Relaxed surfaces of CsRbNi18In16Sb4 (R3m)

Miller indices refer to the conventional cell with roughly a = 5.3 Å, c = 100.4 Å. A slab's termination, or an adsorbate's site, needn't be the most stable one. Unless it was free, the lattice is the bulk crystal's, which may come from another functional.

A (01-12) slab (3 Cs, 48 In, 54 Ni, 3 Rb and 12 Sb atoms, net moment 1.9 μB), relaxed in r2SCAN+rVV10 with the first 65 atoms held:
120
Lattice="5.1873 0 0 0 34.2177 0 0 0 32.1602" pbc="T T F"
Ni 1.246 32.749 12.441
Ni 3.941 32.749 12.441
In 0 26.27 12.594
Ni 0 9.887 12.68
In 2.594 9.973 12.665
Ni 0 14.201 13.036
In 2.594 14.201 13.037
In 0 30.481 12.964
In 2.594 18.438 13.409
Ni 0 18.516 13.396
In 0 2.667 13.526
Cs 2.594 23.365 13.842
Sb 0 7.595 13.959
Ni 1.304 0.476 14.09
Ni 3.883 0.476 14.09
In 0 11.931 14.34
Ni 0 28.23 14.311
In 2.594 28.297 14.275
In 2.594 32.396 14.635
Ni 0 32.56 14.591
In 0 16.241 14.719
Ni 1.277 9.693 14.884
Ni 3.91 9.693 14.884
Sb 2.594 2.557 15.02
In 0 20.513 15.094
Ni 1.297 14.005 15.274
Ni 3.89 14.005 15.274
In 2.594 7.506 15.455
Sb 0 25.891 15.567
Ni 1.314 18.316 15.663
Ni 3.873 18.316 15.663
In 2.594 11.768 15.829
In 0 30.332 15.957
In 2.594 16.081 16.208
In 0 0.336 16.328
Ni 2.594 0.281 16.315
Ni 1.261 28.039 16.486
Ni 3.926 28.039 16.486
Sb 2.594 20.401 16.588
Rb 0 4.866 16.726
Ni 1.347 32.356 16.916
Ni 3.84 32.356 16.916
In 0 9.58 17.14
In 2.594 25.877 17.069
Ni 2.594 9.494 17.155
In 2.594 30.087 17.439
In 0 13.808 17.512
Ni 2.594 13.808 17.511
In 0 18.044 17.884
Ni 2.594 18.122 17.871
In 2.594 2.274 18.002
Cs 0 22.972 18.317
Sb 2.594 7.202 18.434
Ni 1.29 0.083 18.565
Ni 3.898 0.083 18.565
In 2.594 11.538 18.815
Ni 2.594 27.837 18.786
In 0 27.903 18.75
In 0 32.003 19.11
Ni 2.594 32.167 19.066
In 2.594 15.847 19.194
Ni 1.316 9.3 19.359
Ni 3.871 9.3 19.359
Sb 0 2.164 19.495
In 2.594 20.12 19.569
In 0 10.305 8.165
Ni 2.594 10.172 8.333
In 0 14.713 8.565
Ni 2.594 14.701 8.762
Cs 0 23.793 9.35
Sb 2.594 7.985 9.463
In 2.594 12.319 9.609
In 0 28.781 9.814
Ni 2.594 28.639 10.007
In 2.594 16.801 10.134
In 2.594 20.734 10.16
Ni 1.306 10.118 10.457
Ni 3.881 10.118 10.457
Ni 1.32 14.405 10.799
Ni 3.868 14.405 10.799
In 0 7.884 10.948
Sb 2.594 26.342 11.01
In 0 12.191 11.333
Ni 1.315 18.716 11.259
Ni 3.872 18.716 11.259
In 2.594 30.839 11.282
In 2.594 0.638 11.728
In 0 16.495 11.677
Ni 0 0.536 12.037
Sb 0 20.76 11.986
Rb 2.594 5.081 12.057
Ni 1.32 28.461 12.064
Ni 3.868 28.461 12.064
Ni 1.261 13.613 19.678
Ni 3.926 13.613 19.678
Ni 1.287 17.884 20.086
Ni 3.9 17.884 20.086
Sb 2.594 25.534 20.141
In 0 7.283 20.296
In 0 11.368 20.253
In 2.594 29.945 20.468
In 2.594 -0.001 20.785
Ni 0 34.128 20.792
In 0 15.555 20.882
Ni 1.329 27.732 20.905
Ni 3.859 27.732 20.905
Sb 0 19.977 21.106
Rb 2.594 4.628 21.345
Ni 1.269 31.978 21.332
Ni 3.918 31.978 21.332
In 0 25.703 21.631
In 0 29.656 22.083
Ni 0 17.717 22.16
In 2.594 17.597 22.354
In 0 1.869 22.589
Ni 1.308 33.872 22.981
Ni 3.879 33.872 22.981
Ni 0 31.898 23.335
In 2.594 31.629 23.618
Sb 2.594 1.603 23.985

A (0 1 -1 11) slab (3 Cs, 48 In, 54 Ni, 3 Rb and 12 Sb atoms, net moment 3.4 μB), relaxed in r2SCAN+rVV10 with the first 49 atoms held:
120
Lattice="5.1873 0 0 2.5937 37.8577 0 0 0 28.699" pbc="T T F"
Ni 1.296 8.305 12.146
Ni 3.891 8.305 12.146
Ni 5.187 23.902 12.245
In 2.594 23.977 12.235
Ni 5.187 3.42 12.305
In 2.594 3.506 12.321
Ni 5.187 31.007 12.297
In 2.594 31.054 12.329
In 2.594 10.592 12.419
Sb 5.187 21.269 12.589
Sb 5.187 0.823 12.688
In 5.187 9.914 13.755
Ni 1.28 12.198 14.038
Ni 3.908 12.198 14.038
In 2.594 20.723 13.989
In 2.594 27.682 14.025
Ni 5.187 27.851 14.042
In 2.594 0.21 14.055
Cs 5.187 17.565 14.126
In 2.594 7.327 14.168
Ni 5.187 7.328 14.168
Ni 3.926 22.952 14.211
Ni 6.448 22.952 14.211
Ni 1.277 2.457 14.297
Ni 3.91 2.457 14.297
In 2.594 14.453 14.285
Ni 3.883 30.024 14.33
Ni 6.491 30.024 14.33
Rb 2.594 35.148 14.307
In 5.187 25.283 14.529
In 5.187 4.743 14.582
In 5.187 32.272 14.58
Sb 5.187 13.819 15.642
In 2.594 24.529 15.828
In 2.594 4.062 15.916
Sb 2.594 31.64 15.938
In 2.594 11.156 16.018
Ni 5.187 11.234 16.034
Ni 3.84 26.836 16.144
Ni 6.535 26.836 16.144
Ni 1.297 6.35 16.191
Ni 3.89 6.35 16.191
Ni 2.594 1.465 16.349
Ni 2.594 21.947 16.29
In 5.187 22.022 16.28
Ni 2.594 29.052 16.341
In 5.187 1.551 16.366
In 5.187 29.099 16.373
In 5.187 8.637 16.464
In 5.187 5.444 8.25
In 5.187 25.907 8.189
Ni 2.594 25.706 8.287
Ni 2.594 5.244 8.351
Sb 2.594 23.238 8.527
Sb 2.594 2.793 8.617
In 2.594 11.789 9.523
In 5.187 29.658 9.823
Cs 2.594 19.436 9.925
In 5.187 22.662 9.903
In 5.187 2.181 9.966
In 5.187 16.147 9.998
In 2.594 34.007 9.968
In 5.187 9.361 10.068
Ni 1.347 13.981 10.113
Ni 3.84 13.981 10.113
Ni 2.594 29.832 10.103
Rb 5.187 37.03 10.1
Ni 2.594 9.368 10.237
Ni 3.87 24.904 10.225
Ni 6.505 24.904 10.225
In 2.594 27.305 10.247
Ni 1.311 4.438 10.309
Ni 3.876 4.438 10.309
In 2.594 6.825 10.287
Ni 3.891 31.853 10.33
Ni 6.483 31.853 10.33
Sb 2.594 15.762 11.579
Sb 5.187 33.57 11.707
In 5.187 26.498 11.778
In 5.187 6.046 11.862
In 5.187 12.99 11.966
Ni 2.594 13.131 12
Ni 3.936 28.778 12.054
Ni 6.438 28.778 12.054
Sb 2.594 19.36 16.849
Sb 5.187 36.721 16.863
In 2.594 7.93 17.778
In 5.187 25.644 17.948
Ni 1.31 10.206 18.06
Ni 3.877 10.206 18.06
Ni 2.594 25.859 18.107
Ni 2.594 5.342 18.228
In 5.187 5.437 18.186
Ni 3.926 21.023 18.227
Ni 6.448 21.023 18.227
Ni 1.273 0.542 18.291
Ni 3.914 0.542 18.291
In 5.187 12.435 18.405
Cs 2.594 15.615 18.44
Ni 3.876 28.003 18.359
Ni 6.499 28.003 18.359
In 5.187 18.763 18.557
In 2.594 23.206 18.601
Rb 5.187 33.244 18.591
In 2.594 36.154 18.596
In 2.594 2.719 18.687
In 2.594 30.239 18.702
Sb 2.594 11.656 19.814
In 5.187 22.616 19.913
In 5.187 2.127 19.954
Ni 2.594 9.127 19.999
Ni 3.921 24.88 20.018
Ni 6.454 24.88 20.018
Ni 1.276 4.413 20.094
Ni 3.912 4.413 20.094
In 5.187 9.057 20.076
Sb 5.187 29.425 20.109
Ni 5.187 26.942 20.258
In 2.594 6.652 20.582
In 2.594 27.05 20.567
